Relaxed structures: Fm-3m Al(111) on R-3m BaGeF6(11-20)

9 cells of Al(111) on 2 of BaGeF6(11-20), with [1-21] along [1-10-1]; the film is strained by −0.5% and −3.4% in the plane and +1.8% along its normal. The learned potential PET-MAD placed the film on the substrate, for up to three pairs of terminations. DFT then relaxed up to 6 Å on each side of the interface, with the rest of the substrate held and the rest of the film rigid, and the same atoms of each slab alone.

The strained slab of Fm-3m Al(111) alone (Al54), relaxed in r2SCAN+rVV10:
54
Lattice="4.8121 0 0 2.0893 12.314 0 0 0 25.6" pbc="T T F"
Al 0.038 0.034 6.987
Al 2.409 1.402 6.987
Al 4.78 2.77 6.987
Al 2.339 4.139 6.987
Al 4.71 5.507 6.987
Al 2.268 6.875 6.987
Al 4.639 8.243 6.987
Al 2.198 9.611 6.987
Al 4.569 10.98 6.987
Al 1.624 0.002 9.313
Al 3.995 1.37 9.313
Al 1.554 2.738 9.313
Al 3.925 4.106 9.313
Al 1.484 5.475 9.313
Al 3.854 6.843 9.313
Al 1.413 8.211 9.313
Al 3.784 9.579 9.313
Al 6.155 10.948 9.313
Al 0.767 1.347 11.632
Al 3.138 2.715 11.632
Al 0.697 4.083 11.632
Al 3.067 5.452 11.632
Al 5.438 6.82 11.632
Al 2.997 8.188 11.632
Al 5.368 9.556 11.632
Al 2.927 10.924 11.632
Al 5.297 12.293 11.632
Al 2.371 1.347 13.969
Al 4.742 2.715 13.969
Al 2.3 4.083 13.969
Al 4.671 5.452 13.969
Al 2.23 6.82 13.969
Al 4.601 8.188 13.969
Al 2.16 9.556 13.969
Al 4.531 10.924 13.969
Al 2.089 12.293 13.969
Al 3.97 1.323 16.303
Al 1.529 2.691 16.303
Al 3.9 4.06 16.303
Al 1.459 5.428 16.303
Al 3.829 6.796 16.303
Al 1.388 8.164 16.303
Al 3.759 9.533 16.303
Al 6.13 10.901 16.303
Al 3.689 12.269 16.303
Al 0.756 1.305 18.652
Al 3.127 2.673 18.652
Al 0.686 4.042 18.652
Al 3.057 5.41 18.652
Al 5.428 6.778 18.652
Al 2.986 8.146 18.652
Al 5.357 9.514 18.652
Al 2.916 10.883 18.652
Al 5.287 12.251 18.652
